Relaxed point defects in Ag2BeGeS4 (I-4)

Each is one defect in a periodic cell, named by the atoms that it adds and removes. Nearby atoms may have rearranged, and its site needn't be the most stable one. Unless it was free, the lattice is the bulk crystal's, which may come from another functional.

Be in place of one S atom (Ag12Be7Ge6S23, charge -1, atomic moments summing to 0.6 μB), loosely relaxed in r2SCAN:
48
Lattice="-8.5019 2.834 -4.9206 -2.834 8.5019 4.9206 2.834 8.5019 -4.9206" pbc="T T T"
Ag -5.957 8.503 -7.444
Ag -5.922 13.932 -7.297
S -4.228 10.01 -6.229
S -7.093 6.73 -6.03
S -6.378 12.63 -5.158
Be -0.108 11.325 -4.979
Be -5.708 5.607 -4.886
Be -5.398 10.905 -4.856
Be -5.685 16.994 -4.895
Ag -8.542 14.397 -4.794
Ag -2.925 8.39 -4.7
Ag -2.85 13.98 -4.702
Be -4.881 12.986 -4.035
S 1.036 7.075 -3.867
S -1.287 10.074 -3.859
S -6.858 4.239 -3.736
S -6.699 9.788 -3.674
S -4.594 6.897 -3.637
S -6.82 15.816 -3.622
Ag -3.256 11.593 -3.071
Ge -5.664 2.802 -2.502
Ge 0.202 8.856 -2.495
Ag -8.382 11.384 -2.483
Ag -2.826 16.933 -2.499
Ag -2.62 5.735 -2.419
Ge -5.59 14.296 -2.421
Ge -5.656 8.351 -2.332
S -1.546 13.003 -1.351
S -4.214 4.003 -1.275
S -9.816 9.574 -1.264
S -4.136 9.608 -1.263
S -1.503 1.715 -1.22
S -1.367 7.542 -1.236
S -7.101 13.141 -1.147
S -4.208 15.385 -1.057
S -7.122 7.249 -1.029
Ag -0.076 5.743 -0.093
Be -2.748 8.509 -0.072
Ag -5.615 11.33 -0.137
Be -2.793 14.179 -0.07
Ag -0.005 16.924 -0.053
S -1.707 4.136 1.147
S -3.873 7.113 1.118
S -7.347 9.911 1.102
S -3.907 12.766 1.115
S -1.68 9.889 1.168
Ge -2.81 5.621 2.417
Ge -2.848 11.316 2.448

Be in place of one S atom (Ag12Be7Ge6S23, charge -3, atomic moments summing to 0.7 μB), loosely relaxed in r2SCAN:
48
Lattice="-8.5019 2.834 -4.9206 -2.834 8.5019 4.9206 2.834 8.5019 -4.9206" pbc="T T T"
Ge -2.804 11.263 -7.412
Ag -5.866 14.08 -7.413
Ag -6.216 8.651 -7.172
S -4.275 10.145 -6.181
S -7.15 6.661 -5.934
S -6.486 12.676 -5.362
S -4.591 15.291 -5.412
Ag -8.362 8.781 -4.966
Be -5.641 5.57 -4.882
Ag -2.526 13.912 -4.854
Ag -8.412 19.697 -4.938
Ag -2.871 8.47 -4.844
Ag -8.47 14.322 -4.829
Be -5.246 11.226 -4.725
Be -5.872 16.765 -4.654
Be -4.881 13.432 -4.348
S 1.017 7.067 -3.923
S -1.287 10.131 -3.881
S -4.601 6.998 -3.784
S -6.802 4.243 -3.706
S -6.543 9.952 -3.665
S -7.13 15.872 -3.32
Ag -3.402 11.819 -3.198
Ag -2.685 5.83 -2.64
Ge 0.154 8.841 -2.506
Ag -8.376 11.269 -2.48
Ge -5.721 14.221 -2.499
Ag -2.902 16.893 -2.461
Ge -5.674 8.358 -2.226
S -4.037 3.932 -1.443
S -1.515 12.957 -1.372
S -1.41 7.479 -1.261
S -3.984 9.676 -1.33
S -1.472 1.624 -1.209
S -9.769 9.442 -1.218
S -7.108 13.019 -1.106
S -4.26 15.268 -1.083
Be -2.884 2.797 -0.093
Be -2.727 8.546 -0.093
Ag -5.596 11.169 -0.127
Be -2.793 14.127 -0.11
S -1.68 4.203 1.047
S -7.429 9.791 1.102
S -3.875 12.712 1.122
S -3.852 7.154 1.162
S -1.641 9.852 1.206
Ge -2.798 5.603 2.409
Ge -2.829 11.266 2.472

Be in place of one Ag atom (Ag11Be7Ge6S24, charge +1), relaxed in r2SCAN:
48
Lattice="-8.5019 2.834 -4.9206 -2.834 8.5019 4.9206 2.834 8.5019 -4.9206" pbc="T T T"
Ag -5.726 8.547 -7.366
Ge -2.867 11.251 -7.361
S -7.028 6.764 -6.101
S -7.006 12.489 -6.08
S -4.299 10.19 -6.023
Be -5.749 5.595 -4.955
Ag -8.492 8.51 -4.932
Be -5.677 11.346 -4.9
Be 0.019 11.295 -4.904
Ag -8.471 14.22 -4.909
Be -5.733 17.077 -4.875
Ag -2.89 8.403 -4.824
S -6.959 4.054 -3.877
S 1.308 7.241 -3.902
S -1.108 9.964 -3.767
S -4.683 6.945 -3.698
S -6.79 9.967 -3.745
S -4.577 12.741 -3.746
S -6.79 15.667 -3.702
Ag -8.441 5.657 -2.499
Ag -2.827 5.656 -2.509
Ge 0.074 8.576 -2.488
Ag -2.878 11.33 -2.483
Ge -5.716 8.494 -2.448
Ag -8.508 11.298 -2.433
Ge -5.671 14.188 -2.43
S -1.393 7.39 -1.282
S -4.201 3.901 -1.223
S -7.247 7.457 -1.186
S -4.215 9.591 -1.191
S -7.129 13.045 -1.154
S -1.466 13.054 -1.218
S -1.258 1.559 -1.051
S -10.093 9.803 -1.051
S -4.189 15.289 -1.136
Ag -5.715 5.677 -0.058
Be -2.797 8.485 -0.088
Ag -5.607 11.364 0.03
Be -2.746 14.192 -0.041
S -3.952 7.134 1.081
S -1.676 9.841 1.11
S -1.726 4.247 1.182
S -7.376 9.866 1.181
S -3.842 12.795 1.209
Ge -2.89 5.712 2.427
Ge -2.748 11.273 2.439
Ag -5.63 8.514 2.476
Be -2.839 8.493 4.908

Be in place of one Ge atom (Ag12Be7Ge5S24, charge -2), relaxed in r2SCAN:
48
Lattice="-8.5019 2.834 -4.9206 -2.834 8.5019 4.9206 2.834 8.5019 -4.9206" pbc="T T T"
Ag -5.667 11.321 -9.83
Ag -5.599 8.388 -7.481
Ge -2.828 11.313 -7.374
Ag -5.671 14.163 -7.318
S -7.066 6.76 -6.073
S -4.296 10.21 -6.105
S -7.058 12.427 -6.052
Be -5.634 5.603 -4.97
Ag -2.773 8.423 -5.026
Ag -8.499 8.517 -4.913
Be -0.009 11.319 -4.934
Be -5.603 11.361 -4.874
Be -5.719 16.971 -4.88
Ag -2.928 14.111 -4.789
Ag -8.431 14.251 -4.796
S -4.583 7.048 -3.766
S -6.763 9.948 -3.754
S -6.778 4.288 -3.723
S 1.114 7.015 -3.722
S -1.108 9.957 -3.743
S -4.686 12.745 -3.683
S -6.643 15.587 -3.701
Ag -2.903 11.41 -2.563
Ag -2.844 5.655 -2.513
Ge -5.665 8.497 -2.454
Ge 0.019 8.504 -2.461
Be -5.668 14.172 -2.468
Ag -8.414 11.428 -2.376
Ag -2.933 16.916 -2.385
S -1.483 1.707 -1.205
S -4.209 3.948 -1.163
S -7.121 7.412 -1.155
S -1.475 7.396 -1.197
S -9.849 9.625 -1.215
S -4.21 9.621 -1.163
S -1.446 13.063 -1.178
S -7.092 13.198 -1.242
S -4.253 15.156 -1.228
Ag -5.734 11.439 -0.105
Be -2.867 14.218 -0.068
Be -2.844 8.505 -0.014
S -7.385 9.896 1.149
S -3.919 12.778 1.146
S -1.727 4.193 1.171
S -3.937 7.112 1.151
S -1.727 9.874 1.159
Ge -2.833 11.331 2.45
Ge -2.832 5.669 2.459

Be in place of one Ge atom (Ag12Be7Ge5S24, charge -1, atomic moments summing to 0.8 μB), relaxed in r2SCAN:
48
Lattice="-8.5019 2.834 -4.9206 -2.834 8.5019 4.9206 2.834 8.5019 -4.9206" pbc="T T T"
Ag -5.58 8.413 -7.49
Ge -2.828 11.321 -7.381
Ag -5.677 14.165 -7.329
S -7.048 6.765 -6.094
S -4.297 10.204 -6.106
S -7.064 12.443 -6.041
Be -5.638 5.612 -4.959
Ag -2.761 8.437 -5.018
Ag -8.492 8.506 -4.921
Be -5.614 11.361 -4.875
Be -5.705 16.961 -4.9
Ag -8.503 19.821 -4.911
Ag -2.921 14.104 -4.796
Ag -8.45 14.264 -4.8
S -4.568 7.056 -3.777
S -6.783 4.289 -3.727
S 1.112 7.021 -3.71
S -6.772 9.952 -3.749
S -1.102 9.955 -3.742
S -4.679 12.748 -3.677
S -6.644 15.573 -3.706
Ag -2.884 11.421 -2.567
Ag -2.846 5.65 -2.507
Ge -5.664 8.498 -2.461
Ge 0.011 8.502 -2.443
Ag -8.431 11.426 -2.369
Be -5.664 14.163 -2.446
Ag -2.939 16.918 -2.378
S -1.477 1.704 -1.205
S -4.212 3.944 -1.165
S -7.105 7.395 -1.159
S -1.48 7.387 -1.19
S -9.854 9.617 -1.209
S -4.202 9.635 -1.18
S -1.457 13.071 -1.181
S -7.094 13.187 -1.234
S -4.256 15.158 -1.215
Ag -5.744 11.42 -0.116
Be -2.838 2.819 -0.02
Be -2.841 8.506 -0.015
Be -2.87 14.214 -0.04
S -3.936 12.763 1.136
S -1.727 4.196 1.165
S -3.952 7.123 1.158
S -7.392 9.881 1.151
S -1.717 9.873 1.163
Ge -2.83 5.675 2.448
Ge -2.836 11.332 2.451

Ge in place of one S atom (Ag12Be6Ge7S23, charge -2), loosely relaxed in r2SCAN:
48
Lattice="-8.5019 2.834 -4.9206 -2.834 8.5019 4.9206 2.834 8.5019 -4.9206" pbc="T T T"
Ag -5.771 8.337 -7.47
Ag -5.661 14.165 -7.266
S -4.339 10.124 -6.266
S -7.131 6.777 -6.035
S -6.966 12.398 -6.012
Be -5.649 11.184 -5.018
Be -5.721 5.673 -4.903
Ag -2.898 8.557 -4.929
Ag -8.383 14.218 -4.869
Be -5.667 17.009 -4.904
Ag -2.802 14.258 -4.729
Ge -4.359 12.562 -3.919
S 1.116 7.025 -3.759
S -6.804 9.932 -3.788
S -1.119 9.966 -3.798
S -6.804 4.289 -3.725
S -4.62 7.076 -3.748
S -6.705 15.685 -3.693
Ge -5.508 14.054 -2.554
Ge -5.662 2.821 -2.469
Ag -2.857 5.701 -2.517
Ge 0.038 8.555 -2.478
Ge -5.699 8.534 -2.441
Ag -2.847 11.283 -2.44
Ag -8.429 11.406 -2.435
Ge 0.012 14.155 -2.432
Ag -2.916 16.924 -2.443
S -1.482 1.704 -1.215
S -4.177 3.954 -1.232
S -1.492 7.41 -1.232
S -9.827 9.622 -1.196
S -7.198 13.191 -1.164
S -7.112 7.416 -1.149
S -4.241 9.588 -1.093
S -1.447 13.072 -1.138
S -4.252 15.298 -1.068
Ag -5.708 11.471 -0.093
Be -2.868 2.825 -0.042
Ag -0.098 5.7 0.037
Be -2.798 8.499 -0.016
Be -2.829 14.209 -0.019
S -7.361 9.91 1.134
S -1.699 9.907 1.137
S -1.747 4.158 1.203
S -3.86 7.17 1.215
S -3.918 12.798 1.16
Ge -2.843 11.324 2.445
Ag -2.835 8.49 4.91

Ge in place of one S atom (Ag12Be6Ge7S23, charge -1, atomic moments summing to 0.6 μB), relaxed in r2SCAN:
48
Lattice="-8.5019 2.834 -4.9206 -2.834 8.5019 4.9206 2.834 8.5019 -4.9206" pbc="T T T"
Ag -5.761 8.347 -7.475
Ge -2.839 11.312 -7.394
Ag -5.678 14.176 -7.276
S -4.349 10.121 -6.253
S -7.049 12.386 -6.065
S -7.109 6.775 -6.042
Be -5.717 11.171 -5.05
Be -5.716 5.667 -4.892
Ag -2.912 8.556 -4.915
Ag -8.418 14.207 -4.871
Ag -2.768 14.167 -4.709
Ge -4.458 12.56 -3.893
S 1.114 7.046 -3.76
S -6.814 9.908 -3.762
S -1.111 9.958 -3.799
S -6.807 4.293 -3.713
S -4.597 7.049 -3.735
S -6.714 15.668 -3.727
Ag -2.834 5.666 -2.493
Ge -0.001 8.521 -2.496
Ag -2.735 11.414 -2.463
Ge -5.589 14.101 -2.492
Ge -5.675 8.508 -2.443
Ag -8.445 11.409 -2.445
Ag -2.895 16.924 -2.442
S -1.476 1.706 -1.213
S -4.191 3.938 -1.22
S -1.488 7.414 -1.217
S -9.809 9.627 -1.197
S -4.195 9.653 -1.19
S -7.071 7.38 -1.109
S -1.41 13.123 -1.113
S -7.187 13.151 -1.142
S -4.259 15.315 -1.072
Ag -5.689 11.422 -0.067
Be -2.85 2.824 -0.043
Ag -0.086 5.684 0.029
Be -8.481 8.502 0.013
Be -2.807 8.54 -0.035
Ag -11.32 11.331 -0.021
Be -2.844 14.224 -0.013
S -7.36 9.899 1.144
S -1.706 9.91 1.143
S -1.751 4.171 1.2
S -3.868 7.18 1.19
S -3.916 12.796 1.152
Ge -2.801 5.688 2.475
Ge -2.84 11.331 2.451

Ge in place of one Ag atom (Ag11Be6Ge7S24, charge +3), relaxed in r2SCAN:
48
Lattice="-8.5019 2.834 -4.9206 -2.834 8.5019 4.9206 2.834 8.5019 -4.9206" pbc="T T T"
Ag -5.7 8.524 -7.347
Ge -2.831 11.287 -7.235
S -6.908 12.625 -6.174
S -7.09 6.793 -6.121
S -4.32 10.209 -6.022
Be -5.702 5.756 -4.995
Ag -2.82 8.457 -4.899
Be -5.588 11.38 -4.85
Ag -2.843 14.184 -4.837
Be -5.796 16.974 -4.823
S -4.544 6.99 -3.758
S 1.164 7.075 -3.798
S -6.81 9.976 -3.789
S -1.137 10.029 -3.774
S -4.555 12.73 -3.667
S -6.845 15.6 -3.695
S -6.917 4.412 -3.637
Ge -5.655 8.488 -2.591
Ge 0.001 8.539 -2.619
Ge -8.486 5.665 -2.46
Ag -2.737 5.674 -2.46
Ag -8.49 11.379 -2.462
Ag -2.931 11.255 -2.377
Ge -5.7 14.183 -2.396
Ge 0.033 14.165 -2.351
S -1.468 1.658 -1.287
S -4.176 3.981 -1.155
S -7.269 7.245 -1.25
S -1.369 7.484 -1.216
S -9.827 9.63 -1.152
S -1.456 13.022 -1.186
S -4.188 15.311 -1.197
S -4.352 9.509 -1.105
S -7.173 13.061 -1.126
Be -2.802 2.729 -0.102
Ag -0.033 5.715 -0.075
Be -2.814 8.486 -0.04
Ag -0.05 11.304 0.042
Ag -11.281 11.369 -0.042
Be -2.822 14.189 -0.036
Ag -5.675 11.364 0.057
S -3.82 6.999 1.116
S -1.732 9.848 1.143
S -3.916 12.805 1.124
S -1.528 4.061 1.238
S -7.469 9.926 1.173
Ag -5.656 8.438 2.322
Ge -2.835 11.331 2.4

Ge in place of one Ag atom (Ag11Be6Ge7S24, charge +1), loosely relaxed in r2SCAN:
48
Lattice="-8.5019 2.834 -4.9206 -2.834 8.5019 4.9206 2.834 8.5019 -4.9206" pbc="T T T"
Ag -5.678 11.354 -9.769
Ag -5.685 8.452 -7.388
Ge -2.788 11.271 -7.357
S -7.055 6.768 -6.053
S -4.305 10.202 -6.121
S -7.066 12.423 -6.074
Be -5.629 5.677 -4.96
Ag -8.508 8.514 -4.891
Ag -2.822 8.498 -4.929
Be -5.642 11.316 -4.927
Be -0.015 11.311 -4.928
Be -5.695 17.011 -4.918
S -6.691 4.244 -3.763
S -4.543 7.031 -3.754
S -6.758 9.959 -3.769
S -4.561 12.721 -3.786
S -6.769 15.613 -3.774
S 1.094 7.026 -3.743
S -1.109 9.953 -3.739
Ge -8.511 5.65 -2.537
Ag -2.843 5.634 -2.463
Ge -5.623 8.521 -2.496
Ge -0.034 8.465 -2.472
Ag -8.498 11.326 -2.474
Ag -2.838 11.362 -2.483
Ge -5.658 14.167 -2.47
Ge -0.042 14.234 -2.423
Ag -2.832 17.017 -2.439
S -4.213 3.924 -1.151
S -7.13 7.413 -1.203
S -1.486 7.38 -1.173
S -9.886 9.644 -1.156
S -4.198 9.626 -1.183
S -7.124 13.057 -1.202
S -1.477 13.075 -1.175
S -4.207 15.273 -1.176
S -1.449 1.73 -1.143
Ag -5.661 5.679 -0.017
Be -2.84 8.513 -0.01
Ag -5.66 11.351 0.001
Ag -0.022 11.356 -0.002
Be -2.852 14.16 -0.003
S -1.782 4.259 1.178
S -3.965 7.152 1.167
S -7.371 9.849 1.156
S -1.731 9.874 1.174
S -3.933 12.783 1.181
Ge -2.829 11.329 2.468

Ge in place of one Ag atom (Ag11Be6Ge7S24, charge +2, atomic moments summing to 0.7 μB), loosely relaxed in r2SCAN:
48
Lattice="-8.5019 2.834 -4.9206 -2.834 8.5019 4.9206 2.834 8.5019 -4.9206" pbc="T T T"
Ag -5.664 11.351 -9.79
Ag -5.685 8.464 -7.373
Ge -2.802 11.282 -7.318
S -7.069 6.777 -6.058
S -4.312 10.203 -6.098
S -7.033 12.49 -6.097
Be -5.65 5.694 -4.961
Ag -2.82 8.481 -4.925
Be -5.63 11.336 -4.913
Be -0.001 11.287 -4.949
Be -5.722 16.994 -4.9
S -4.545 7.022 -3.751
S 1.116 7.034 -3.752
S -6.777 9.969 -3.777
S -4.556 12.725 -3.76
S -6.792 15.599 -3.763
S -6.752 4.277 -3.728
S -1.122 9.971 -3.748
Ge -8.498 5.654 -2.509
Ag -2.81 5.651 -2.468
Ge -5.64 8.512 -2.524
Ge -0.014 8.491 -2.513
Ag -8.497 11.345 -2.457
Ag -2.864 11.343 -2.46
Ge -5.669 14.168 -2.451
Ge -0.014 14.208 -2.405
S -1.455 1.703 -1.182
S -4.196 3.943 -1.15
S -7.16 7.369 -1.219
S -1.449 7.414 -1.188
S -9.872 9.639 -1.155
S -4.236 9.601 -1.175
S -7.13 13.055 -1.169
S -1.471 13.059 -1.18
S -4.194 15.286 -1.192
Ag -5.663 5.685 0.004
Ag -0.018 5.707 0.004
Be -2.832 8.509 -0.023
Ag -5.662 11.34 0.024
Ag -0.054 11.34 0.005
Be -2.844 14.168 -0.009
S -1.711 4.206 1.191
S -3.922 7.111 1.155
S -7.404 9.87 1.16
S -1.731 9.863 1.17
S -3.931 12.786 1.167
Ag -5.663 8.5 2.427
Ge -2.828 11.33 2.455

Ge in place of one Be atom (Ag12Be5Ge7S24, charge +2), loosely relaxed in r2SCAN:
48
Lattice="-8.5019 2.834 -4.9206 -2.834 8.5019 4.9206 2.834 8.5019 -4.9206" pbc="T T T"
Ag -5.748 8.406 -7.468
S -4.271 10.136 -6.19
S -7.093 12.525 -6.156
S -7.05 6.773 -6.076
Be -5.683 5.664 -4.929
Ge -5.677 11.323 -4.927
Ag -2.801 8.453 -4.849
S -6.778 4.282 -3.765
S -4.562 7.032 -3.753
S 1.111 7.045 -3.787
S -1.106 9.954 -3.769
S -6.755 15.616 -3.771
S -6.871 9.916 -3.667
S -4.481 12.743 -3.678
Ge -5.595 2.876 -2.525
Ag -2.828 5.645 -2.458
Ag -8.464 5.721 -2.533
Ge -0.062 8.436 -2.527
Ge -5.612 8.439 -2.399
Ag -2.761 11.28 -2.392
Ag -8.607 11.392 -2.375
Ge -5.711 14.23 -2.39
S -1.46 1.729 -1.183
S -7.137 7.386 -1.173
S -1.47 7.394 -1.171
S -9.874 9.593 -1.16
S -4.209 9.622 -1.152
S -7.131 13.056 -1.158
S -1.477 13.078 -1.198
S -4.185 15.297 -1.189
S -4.219 3.941 -1.148
Ag -0.067 5.621 -0.055
Be -2.821 2.821 -0.03
Ag -5.607 5.726 -0.035
Be -8.498 8.511 -0.011
Be -2.829 8.513 0.005
Ag -5.658 11.34 0.046
Be -2.842 14.156 -0.014
Ag -0.061 11.418 0.079
S -1.752 4.189 1.174
S -3.914 7.139 1.176
S -7.384 9.859 1.171
S -1.731 9.894 1.161
S -3.934 12.801 1.167
Ge -2.827 5.668 2.457
Ag -5.635 8.514 2.451
Ge -2.841 11.341 2.46
Ag -2.829 8.508 4.88

Ge in place of one Be atom (Ag12Be5Ge7S24, charge +1, atomic moments summing to 0.7 μB), relaxed in r2SCAN:
48
Lattice="-8.5019 2.834 -4.9206 -2.834 8.5019 4.9206 2.834 8.5019 -4.9206" pbc="T T T"
Ag -5.767 8.41 -7.483
S -4.198 10.085 -6.323
S -7.179 12.617 -6.232
S -7.052 6.773 -6.08
Be -5.672 5.664 -4.935
Ag -2.892 8.484 -4.851
Ge -5.694 11.309 -4.928
S -6.745 4.257 -3.797
S 1.096 7.091 -3.769
S -1.172 9.978 -3.814
S -6.744 15.618 -3.752
S -4.586 7.025 -3.738
S -4.427 12.812 -3.6
S -6.959 9.818 -3.544
Ge -5.563 2.815 -2.578
Ag -8.445 5.704 -2.577
Ag -2.823 5.677 -2.457
Ge -0.087 8.514 -2.535
Ge -5.676 8.395 -2.366
Ag -2.787 11.276 -2.369
Ge 0.01 14.16 -2.446
Ge -5.651 14.257 -2.38
Ag -8.603 11.409 -2.345
S -1.472 1.731 -1.186
S -4.203 3.932 -1.21
S -1.455 7.405 -1.174
S -4.217 9.57 -1.153
S -7.109 13.093 -1.169
S -1.483 13.093 -1.169
S -7.133 7.279 -1.111
S -9.867 9.566 -1.136
S -4.191 15.353 -1.112
Be -2.852 2.828 -0.043
Ag -0.06 5.617 -0.033
Ag -5.545 5.667 0.015
Be -8.473 8.469 -0.007
Be -2.824 8.495 0.004
Ag -5.596 11.392 -0.034
Be -2.831 14.198 0.006
Ag -0.064 11.418 0.086
S -7.304 9.861 1.067
S -1.772 4.188 1.162
S -3.901 7.139 1.199
S -1.738 9.887 1.174
S -3.92 12.819 1.177
Ag -5.658 8.5 2.45
Ge -2.845 11.342 2.464
Ag -2.828 8.511 4.878
